Relaxed crystal structures

KLiO (Cmce), relaxed in r2SCAN+rVV10:
{"group": "Cmce", "cell": {"a": 8.626, "b": 6.465, "c": 6.691}, "sites": [["K", "8e", 0.25, 0.4531, 0.25], ["Li", "8f", 0, 0.1686, 0.8999], ["O", "8f", 0, 0.1632, 0.1702]]}

KLi5O3 (P4/nmm), relaxed in r2SCAN+rVV10:
{"group": "P4/nmm", "origin": 2, "cell": {"a": 3.298, "c": 15.846}, "sites": [["Li", "2a", 0.75, 0.25, 0], ["Li", "4f", 0.75, 0.25, 0.1434], ["Li", "4f", 0.75, 0.25, 0.2859], ["O", "2c", 0.25, 0.25, 0.0717], ["O", "2c", 0.25, 0.25, 0.7849], ["O", "2c", 0.25, 0.25, 0.3553], ["K", "2c", 0.25, 0.25, 0.5719]]}

K2Li4O3 (I4/mmm), relaxed in r2SCAN+rVV10:
{"group": "I4/mmm", "cell": {"a": 3.391, "c": 17.476}, "sites": [["O", "2a", 0, 0, 0], ["Li", "8g", 0, 0.5, 0.0637], ["O", "4e", 0, 0, 0.3743], ["K", "4e", 0, 0, 0.1893]]}

KLi3O2 (P-3m1), relaxed in r2SCAN+rVV10:
{"group": "P-3m1", "cell": {"a": 3.357, "c": 6.306}, "sites": [["K", "1a", 0, 0, 0], ["O", "2d", "1/3", "2/3", 0.3214], ["Li", "2d", "1/3", "2/3", 0.6445], ["Li", "1b", 0, 0, 0.5]]}

KLi3O2 (P31m), relaxed in r2SCAN+rVV10:
{"group": "P31m", "cell": {"a": 5.816, "c": 6.895}, "sites": [["K", "1a", 0, 0, 0], ["K", "2b", "1/3", "2/3", 0.1417], ["Li", "1a", 0, 0, 0.3689], ["Li", "2b", "1/3", "2/3", 0.7629], ["Li", "3c", 0.2854, 0, 0.6619], ["Li", "3c", 0.6267, 0, 0.4619], ["O", "3c", 0.3101, 0, 0.3832], ["O", "3c", 0.6424, 0, 0.7547]]}

KLi5O3 (P21/m), relaxed in r2SCAN+rVV10:
{"group": "P2_1/m", "cell": {"a": 5.764, "b": 3.323, "c": 9.755, "beta": 101.39}, "sites": [["O", "2e", 0.7503, 0.75, 0.0046], ["O", "2e", 0.4894, 0.75, 0.2657], ["O", "2e", 0.0262, 0.25, 0.2765], ["Li", "2e", 0.4248, 0.75, 0.0589], ["Li", "2e", 0.9512, 0.25, 0.0747], ["Li", "2e", 0.7857, 0.75, 0.208], ["Li", "2e", 0.3568, 0.25, 0.2042], ["Li", "2e", 0.1756, 0.75, 0.2839], ["K", "2e", 0.2709, 0.75, 0.5559]]}

K2Li3YO4 (P-1), relaxed in r2SCAN+rVV10:
{"group": "P-1", "cell": {"a": 5.945, "b": 3.438, "c": 12.923, "alpha": 91.09, "beta": 97.67, "gamma": 88.46}, "sites": [["Li", "2i", 0.2595, 0.3004, 0.0787], ["Li", "2i", 0.8821, 0.1915, 0.0554], ["Li", "2i", 0.4825, 0.7668, 0.0628], ["O", "2i", 0.591, 0.2623, 0.0986], ["O", "2i", 0.1363, 0.8036, 0.0964], ["K", "2i", 0.3519, 0.2348, 0.2691], ["K", "2i", 0.8435, 0.7375, 0.2458], ["Y", "2i", 0.7519, 0.2499, 0.4986], ["O", "2i", 0.0571, 0.2473, 0.4092], ["O", "2i", 0.5572, 0.7468, 0.4101]]}
